Relaxed structures from a DFT study of a free-standing 3 nm thick (010) film of NiSi (Pnma); 18 atomic layers

They can include metastable forms, forms that only their symmetry keeps from distorting, and reference structures, such as a clean host or a free molecule. Many lattices were held, and may come from another functional.

A film (36 Ni and 36 Si atoms), relaxed in PBEsol:
72
Lattice="5.1166 0 0 0 5.5713 0 0 0 43.4" pbc="T T F"
Si 4.221 0.392 7.576
Si 1.663 2.394 7.576
Ni 5.048 3.84 7.646
Ni 2.49 4.517 7.646
Ni 2.601 1.058 9.187
Ni 0.043 1.728 9.187
Si 3.493 3.257 9.185
Si 0.935 5.1 9.185
Si 4.197 0.466 10.836
Si 1.638 2.32 10.836
Ni 5.07 3.83 10.871
Ni 2.512 4.527 10.871
Ni 2.608 1.048 12.516
Ni 0.05 1.737 12.516
Si 3.474 3.246 12.513
Si 0.915 5.111 12.513
Si 4.198 0.471 14.179
Si 1.639 2.314 14.179
Ni 5.07 3.833 14.172
Ni 2.512 4.524 14.172
Ni 2.602 1.048 15.848
Ni 0.043 1.738 15.848
Si 3.477 3.26 15.842
Si 0.919 5.097 15.842
Si 4.196 0.473 17.519
Si 1.637 2.312 17.519
Ni 5.07 3.833 17.515
Ni 2.512 4.525 17.515
Ni 2.602 1.048 19.19
Ni 0.044 1.737 19.19
Si 3.479 3.262 19.19
Si 0.921 5.095 19.19
Si 4.196 0.473 20.861
Si 1.638 2.313 20.861
Ni 5.071 3.834 20.867
Ni 2.513 4.523 20.867
Ni 2.603 1.048 22.533
Ni 0.045 1.737 22.533
Si 3.478 3.258 22.539
Si 0.92 5.099 22.539
Si 4.196 0.477 24.21
Si 1.638 2.309 24.21
Ni 5.073 3.834 24.21
Ni 2.514 4.523 24.21
Ni 2.605 1.047 25.885
Ni 0.046 1.739 25.885
Si 3.479 3.259 25.881
Si 0.921 5.098 25.881
Si 4.197 0.474 27.558
Si 1.639 2.312 27.558
Ni 5.073 3.834 27.552
Ni 2.515 4.523 27.552
Ni 2.604 1.047 29.228
Ni 0.046 1.739 29.228
Si 3.477 3.257 29.221
Si 0.919 5.1 29.221
Si 4.201 0.461 30.887
Si 1.643 2.325 30.887
Ni 5.067 3.834 30.884
Ni 2.508 4.523 30.884
Ni 2.605 1.044 32.529
Ni 0.046 1.741 32.529
Si 3.478 3.252 32.564
Si 0.92 5.105 32.564
Si 4.182 0.471 34.215
Si 1.623 2.314 34.215
Ni 5.073 3.843 34.213
Ni 2.515 4.514 34.213
Ni 2.626 1.054 35.754
Ni 0.068 1.731 35.754
Si 3.453 3.177 35.824
Si 0.895 5.18 35.824

A film (36 Ni and 36 Si atoms), relaxed in r2SCAN:
72
Lattice="5.1166 0 0 0 5.5713 0 0 0 43.4" pbc="T T F"
Si 4.223 0.38 7.573
Si 1.664 2.406 7.573
Ni 5.052 3.839 7.651
Ni 2.493 4.518 7.651
Ni 2.596 1.067 9.184
Ni 0.038 1.718 9.184
Si 3.49 3.246 9.178
Si 0.932 5.111 9.178
Si 4.2 0.458 10.838
Si 1.642 2.328 10.838
Ni 5.076 3.837 10.87
Ni 2.518 4.52 10.87
Ni 2.603 1.053 12.516
Ni 0.044 1.733 12.516
Si 3.473 3.239 12.517
Si 0.914 5.118 12.517
Si 4.2 0.462 14.181
Si 1.642 2.324 14.181
Ni 5.076 3.838 14.177
Ni 2.518 4.519 14.177
Si 3.474 3.25 15.846
Si 0.916 5.107 15.846
Ni 2.596 1.053 15.851
Ni 0.038 1.733 15.851
Si 4.199 0.463 17.521
Si 1.641 2.322 17.521
Ni 5.076 3.836 17.519
Ni 2.517 4.521 17.519
Ni 2.597 1.053 19.193
Ni 0.039 1.733 19.193
Si 3.475 3.251 19.192
Si 0.917 5.106 19.192
Si 4.201 0.462 20.863
Si 1.642 2.324 20.863
Ni 5.076 3.838 20.866
Ni 2.518 4.519 20.866
Ni 2.598 1.052 22.534
Ni 0.04 1.734 22.534
Si 3.474 3.248 22.537
Si 0.916 5.109 22.537
Si 4.2 0.466 24.208
Si 1.642 2.32 24.208
Ni 5.078 3.839 24.207
Ni 2.519 4.518 24.207
Ni 2.599 1.051 25.881
Ni 0.041 1.735 25.881
Si 3.475 3.249 25.879
Si 0.917 5.108 25.879
Ni 5.079 3.838 27.549
Ni 2.52 4.519 27.549
Si 4.2 0.464 27.554
Si 1.642 2.321 27.554
Ni 2.599 1.052 29.223
Ni 0.041 1.734 29.223
Si 3.475 3.247 29.219
Si 0.916 5.11 29.219
Si 4.202 0.453 30.883
Si 1.644 2.332 30.883
Ni 5.072 3.839 30.884
Ni 2.514 4.518 30.884
Ni 2.599 1.052 32.53
Ni 0.04 1.734 32.53
Si 3.475 3.244 32.562
Si 0.917 5.113 32.562
Si 4.185 0.461 34.222
Si 1.627 2.325 34.222
Ni 5.078 3.853 34.216
Ni 2.52 4.504 34.216
Ni 2.623 1.053 35.749
Ni 0.065 1.732 35.749
Si 3.452 3.166 35.827
Si 0.894 5.191 35.827
